Relaxed point defects in Pd4SnSb (Pnma)

Each is one defect in a periodic cell, named by the atoms that it adds and removes. Nearby atoms may have rearranged, and its site needn't be the most stable one. Unless it was free, the lattice is the bulk crystal's, which may come from another functional.

One interstitial C atom (CPd64Sb16Sn16), relaxed in r2SCAN with the lattice free:
97
Lattice="7.4456 0 17.1734 0.0327 6.4644 -17.1872 -0.0654 -0.0001 34.3744" pbc="T T T"
Sb 1.907 5.654 -9.633
Pd 0.889 4.038 -7.56
Sn 1.846 5.654 -5.333
Pd 0.465 4.066 -3.48
Pd 3.014 5.654 -2.95
Sb 1.948 4.037 -1.101
Pd 2.912 2.4 1.003
Pd 2.974 5.654 1.041
Sb 5.662 5.654 1.064
Pd 0.275 0.952 1.153
Pd 0.52 3.953 1.151
Pd 4.612 3.98 2.892
Sn 1.836 0.873 3.322
Sn 2.016 4.024 3.298
Pd 7.044 5.654 3.478
Pd 3.303 2.405 5.133
Pd 3.352 5.654 5.091
Sn 5.661 4.023 5.322
Pd 0.778 0.813 5.717
Pd 0.801 4.081 5.659
Pd 4.118 4.041 7.437
Pd 4.102 0.809 7.454
Sb 1.872 2.439 7.543
Sb 1.883 5.654 7.542
Pd 6.619 5.654 7.559
Pd 0.856 0.806 9.627
Sb 5.602 4.041 9.636
Pd 0.856 4.053 9.63
Pd 3.375 2.428 9.732
Pd 3.376 5.654 9.733
Pd 6.681 2.425 11.484
Pd 6.669 5.654 11.501
Sn 1.815 2.422 11.831
Sn 1.828 5.654 11.848
Pd 4.185 0.797 12.057
Pd 4.178 4.046 12.064
Pd 0.433 0.778 13.707
Pd 0.431 4.042 13.687
Sn 5.563 2.397 13.867
Sn 5.583 5.654 13.927
Pd 2.926 2.414 14.214
Pd 2.928 5.654 14.257
Pd 7.098 2.484 15.991
Pd 4.562 3.955 16.001
Sb 1.915 0.808 16.086
Pd 4.624 0.821 16.149
Sb 1.795 4.008 16.103
Pd 7.101 5.654 16.16
Sb 4.855 5.654 18.008
Pd 2.879 2.444 18.19
Sb 5.581 2.536 18.217
Pd 0.487 0.891 18.338
Pd 0.242 3.893 18.34
C 6.918 5.654 18.409
Pd 2.355 5.654 18.454
Pd 4.579 0.864 20.079
Pd 4.436 4.072 20.136
Sn 1.983 0.82 20.485
Sn 1.804 3.971 20.509
Pd 7.038 5.654 20.493
Pd 6.988 2.503 20.708
Pd 3.27 2.439 22.32
Pd 3.228 5.654 22.325
Sn 5.628 0.821 22.509
Sn 5.615 4.07 22.52
Pd 0.769 0.763 22.846
Pd 0.745 4.031 22.904
Pd 4.085 0.804 24.624
Pd 4.069 4.035 24.641
Sb 1.84 2.405 24.731
Pd 6.591 2.441 24.735
Pd 6.584 5.654 24.735
Pd 0.823 0.791 26.817
Sb 5.569 0.803 26.823
Sb 5.57 4.045 26.826
Pd 3.343 2.416 26.919
Pd 3.333 5.654 26.928
Pd 6.649 2.419 28.672
Pd 6.647 5.654 28.694
Sn 1.782 2.422 29.018
Pd 4.153 4.047 29.244
Pd 4.145 0.798 29.251
Pd 0.398 0.802 30.874
Sn 5.531 2.447 31.054
Sn 5.554 5.654 31.106
Pd 2.893 2.43 31.402
Pd 4.529 0.889 33.188
Pd 7.065 2.36 33.179
Pd 7.076 5.654 33.245
Sb 1.763 0.836 33.29
Pd 4.591 4.023 33.337
Sb 5.548 2.308 35.404
Pd 4.404 0.772 37.323
Pd 6.955 2.341 37.895
Sn 5.582 0.774 39.707
Pd 6.558 2.403 41.922
Sb 5.538 0.799 44.013

One Pd vacancy (Pd63Sb16Sn16), relaxed in r2SCAN:
95
Lattice="7.4028 -6.4554 0 14.8057 0 0 29.6113 0 17.2409" pbc="T T T"
Pd 10.253 -4.029 1.04
Pd 17.673 -4.022 1.032
Pd 2.85 -0.812 1.04
Pd 10.27 -0.82 1.032
Pd 15.191 -5.648 1.144
Sb 20.391 -4.061 1.07
Sb 12.974 -4.028 1.072
Pd 7.787 -2.437 1.141
Pd 15.19 -2.405 1.141
Sb 5.571 -0.813 1.072
Sb 12.988 -0.78 1.07
Pd 11.854 -5.648 2.923
Pd 19.309 -5.648 2.931
Pd 11.909 -2.407 2.928
Pd 19.312 -2.435 2.928
Sn 23.999 -5.648 3.087
Sn 16.704 -5.648 3.274
Sn 9.298 -2.436 3.275
Sn 16.701 -2.405 3.275
Pd 14.368 -4.034 3.487
Pd 21.778 -4.046 3.464
Pd 6.965 -0.807 3.487
Pd 14.375 -0.795 3.464
Pd 18.069 -4.033 5.124
Pd 25.473 -4.048 5.107
Pd 10.666 -0.808 5.124
Pd 18.07 -0.794 5.107
Sn 20.413 -5.648 5.339
Sn 27.79 -5.648 5.322
Sn 12.987 -2.428 5.348
Sn 20.39 -2.413 5.348
Pd 23.037 -5.648 5.616
Pd 30.399 -5.648 5.683
Pd 15.597 -2.423 5.682
Pd 23 -2.418 5.682
Pd 26.283 -5.648 7.465
Pd 33.681 -5.648 7.468
Sb 24.061 -4.046 7.535
Pd 18.87 -2.422 7.479
Pd 26.272 -2.419 7.479
Sb 16.658 -0.796 7.535
Pd 21.359 -4.042 7.564
Pd 28.755 -4.035 7.579
Sb 31.461 -4.036 7.56
Pd 13.956 -0.8 7.564
Pd 21.352 -0.807 7.579
Sb 24.058 -0.805 7.56
Sb 27.748 -5.648 9.685
Pd 30.452 -5.648 9.667
Sb 35.158 -5.648 9.68
Pd 37.857 -5.648 9.656
Sb 20.344 -2.419 9.684
Pd 23.051 -2.427 9.654
Sb 27.747 -2.423 9.684
Pd 30.454 -2.415 9.654
Pd 25.524 -4.041 9.761
Pd 32.938 -4.04 9.769
Pd 18.121 -0.801 9.761
Pd 25.535 -0.801 9.769
Pd 28.807 -4.03 11.562
Pd 36.211 -4.032 11.557
Pd 21.404 -0.812 11.562
Pd 28.808 -0.81 11.557
Sn 31.416 -4.034 11.898
Sn 38.822 -4.039 11.909
Sn 24.013 -0.807 11.898
Sn 31.42 -0.803 11.909
Pd 33.749 -5.648 12.123
Pd 41.151 -5.648 12.114
Pd 26.337 -2.427 12.123
Pd 33.74 -2.414 12.123
Pd 44.847 -5.648 13.75
Pd 37.441 -5.648 13.759
Pd 30.05 -2.417 13.752
Pd 37.453 -2.424 13.752
Sn 35.131 -4.035 13.98
Sn 42.514 -4.034 13.979
Sn 27.728 -0.807 13.98
Sn 35.111 -0.808 13.979
Pd 39.908 -4.088 14.335
Pd 32.518 -4.034 14.31
Pd 32.505 -0.753 14.335
Pd 39.921 -0.808 14.31
Pd 36.661 -4.068 16.126
Pd 44.052 -4.036 16.1
Pd 29.258 -0.773 16.126
Pd 36.649 -0.806 16.1
Pd 41.563 -5.648 16.236
Sb 46.272 -5.648 16.182
Pd 48.972 -5.648 16.208
Sb 31.46 -2.407 16.173
Pd 34.173 -2.432 16.218
Sb 38.863 -2.435 16.173
Pd 41.576 -2.409 16.218
Sb 38.83 -5.648 16.298

One Sn vacancy (Pd64Sb16Sn15), relaxed in r2SCAN:
95
Lattice="7.4028 -6.4554 0 14.8057 0 0 29.6113 0 17.2409" pbc="T T T"
Pd 10.373 -4.015 0.783
Pd 2.971 -0.84 0.783
Pd 17.657 -4.065 1
Pd 10.254 -0.79 1
Sb 20.349 -4.024 1.068
Sb 12.946 -0.831 1.068
Pd 15.178 -5.656 1.152
Sb 12.996 -4.041 1.167
Sb 5.593 -0.814 1.167
Pd 7.848 -2.437 1.251
Pd 15.25 -2.418 1.25
Pd 22.753 -5.655 1.371
Pd 19.25 -5.655 2.911
Pd 26.301 -5.655 2.927
Pd 11.698 -2.446 2.937
Pd 19.102 -2.409 2.937
Sn 24.09 -3.702 3.192
Sn 16.688 -1.154 3.192
Sn 16.684 -5.655 3.279
Pd 14.375 -4.046 3.497
Pd 21.516 -4.018 3.477
Pd 6.972 -0.808 3.497
Pd 14.114 -0.837 3.477
Pd 18.105 -4.053 5.118
Pd 10.702 -0.802 5.118
Sn 27.807 -5.655 5.24
Pd 25.612 -4.046 5.277
Sn 13.024 -2.442 5.326
Sn 20.427 -2.413 5.326
Pd 18.209 -0.809 5.276
Sn 20.424 -5.655 5.362
Pd 23.134 -5.655 5.353
Pd 23.095 -2.467 5.498
Pd 15.692 -2.388 5.498
Pd 30.407 -5.655 5.682
Pd 26.375 -5.655 7.498
Pd 33.684 -5.655 7.486
Pd 21.399 -4.07 7.522
Sb 24.071 -4.074 7.487
Pd 28.804 -3.995 7.542
Sb 31.485 -3.997 7.484
Pd 18.92 -2.457 7.489
Pd 26.323 -2.398 7.489
Pd 21.401 -0.86 7.541
Sb 24.082 -0.858 7.484
Pd 13.996 -0.785 7.522
Sb 16.668 -0.781 7.487
Pd 23.064 -5.655 9.636
Pd 30.461 -5.656 9.606
Pd 23.066 -2.442 9.625
Pd 30.468 -2.413 9.625
Sb 27.778 -5.655 9.698
Sb 35.168 -5.655 9.668
Pd 25.541 -4.044 9.736
Pd 32.937 -4.038 9.75
Sb 20.37 -2.429 9.681
Sb 27.773 -2.426 9.681
Pd 18.138 -0.811 9.736
Pd 25.534 -0.818 9.75
Pd 28.817 -4.037 11.565
Pd 36.219 -4.045 11.559
Pd 21.414 -0.818 11.565
Pd 28.816 -0.81 11.56
Sn 31.42 -4.046 11.879
Sn 38.83 -4.036 11.885
Sn 24.017 -0.809 11.879
Sn 31.427 -0.819 11.885
Pd 33.75 -5.655 12.099
Pd 41.144 -5.655 12.113
Pd 26.344 -2.429 12.107
Pd 33.747 -2.427 12.107
Pd 37.457 -5.655 13.752
Pd 44.847 -5.655 13.774
Pd 30.048 -2.437 13.761
Pd 37.451 -2.418 13.761
Sn 35.142 -4.044 13.985
Sn 42.527 -4.039 13.983
Sn 27.739 -0.811 13.985
Sn 35.124 -0.816 13.983
Pd 32.517 -4.054 14.287
Pd 39.909 -4.029 14.315
Pd 32.506 -0.826 14.315
Pd 39.92 -0.801 14.287
Pd 36.676 -4.054 16.147
Pd 29.273 -0.801 16.148
Sb 38.847 -5.655 16.193
Pd 41.616 -5.655 16.153
Sb 46.272 -5.655 16.187
Pd 48.999 -5.655 16.175
Pd 44.035 -4.019 16.151
Sb 31.453 -2.473 16.189
Pd 34.197 -2.464 16.165
Sb 38.856 -2.382 16.189
Pd 41.6 -2.391 16.165
Pd 36.632 -0.836 16.151

One Sb vacancy (Pd64Sb15Sn16), relaxed in r2SCAN:
95
Lattice="7.4028 -6.4554 0 14.8057 0 0 29.6113 0 17.2409" pbc="T T T"
Sb 20.39 -4.062 1.012
Sb 12.973 -4.035 1.018
Pd 17.664 -4.004 0.98
Sb 5.57 -0.807 1.018
Pd 10.261 -0.838 0.98
Sb 12.987 -0.779 1.012
Pd 15.172 -5.648 1.127
Pd 22.607 -5.648 1.087
Pd 10.283 -4.076 1.076
Pd 7.771 -2.463 1.145
Pd 15.173 -2.379 1.145
Pd 2.88 -0.765 1.076
Pd 11.952 -5.648 2.926
Pd 19.333 -5.648 2.906
Pd 19.371 -2.456 2.919
Pd 11.968 -2.386 2.919
Sn 16.727 -5.648 3.237
Sn 24.129 -5.648 3.216
Sn 9.347 -2.422 3.244
Sn 16.749 -2.419 3.244
Pd 14.402 -4.032 3.481
Pd 21.813 -4.038 3.499
Pd 6.999 -0.81 3.481
Pd 14.41 -0.804 3.499
Pd 18.1 -4.045 5.115
Pd 25.507 -4.031 5.112
Pd 10.697 -0.797 5.115
Pd 18.104 -0.811 5.112
Sn 20.428 -5.648 5.331
Sn 27.825 -5.648 5.346
Sn 13.024 -2.419 5.348
Sn 20.427 -2.423 5.348
Pd 23.052 -5.648 5.654
Pd 30.438 -5.648 5.666
Pd 15.642 -2.435 5.67
Pd 23.044 -2.406 5.67
Pd 26.283 -5.648 7.48
Pd 33.697 -5.648 7.474
Pd 18.875 -2.423 7.474
Pd 26.278 -2.419 7.474
Pd 21.371 -4.035 7.566
Sb 24.065 -4.037 7.554
Pd 28.766 -4.042 7.576
Sb 31.471 -4.044 7.567
Pd 13.968 -0.806 7.566
Sb 16.662 -0.804 7.554
Pd 21.363 -0.799 7.576
Sb 24.068 -0.797 7.567
Sb 27.741 -5.648 9.705
Pd 30.44 -5.648 9.696
Sb 35.146 -5.648 9.695
Pd 37.851 -5.648 9.68
Sb 20.335 -2.411 9.683
Pd 23.04 -2.408 9.667
Sb 27.738 -2.431 9.683
Pd 30.443 -2.434 9.667
Pd 25.513 -4.03 9.777
Pd 32.926 -4.047 9.786
Pd 18.11 -0.812 9.777
Pd 25.523 -0.795 9.786
Pd 36.17 -4.02 11.549
Pd 28.767 -0.822 11.549
Pd 28.781 -4.024 11.594
Pd 21.378 -0.817 11.594
Sn 31.396 -4.021 11.936
Sn 38.798 -4.047 11.932
Sn 23.993 -0.821 11.936
Sn 31.396 -0.795 11.932
Pd 41.138 -5.648 12.111
Pd 26.31 -2.428 12.125
Pd 33.713 -2.413 12.125
Pd 33.691 -5.648 12.167
Pd 37.356 -5.648 13.696
Pd 37.409 -2.48 13.747
Pd 30.007 -2.362 13.747
Pd 44.822 -5.648 13.758
Sn 35.06 -4.023 13.985
Sn 42.471 -4.046 14.02
Sn 27.658 -0.818 13.985
Sn 35.069 -0.796 14.02
Pd 39.859 -4.237 14.351
Pd 32.435 -3.925 14.391
Pd 39.838 -0.917 14.391
Pd 32.456 -0.605 14.351
Pd 36.652 -4.164 16.057
Pd 44.153 -3.944 16.075
Pd 36.75 -0.897 16.075
Pd 29.249 -0.677 16.057
Pd 41.612 -5.648 16.232
Sb 46.25 -5.648 16.17
Pd 48.931 -5.648 16.172
Sb 38.865 -2.735 16.202
Pd 41.559 -2.48 16.193
Pd 34.156 -2.362 16.193
Sb 31.463 -2.107 16.202
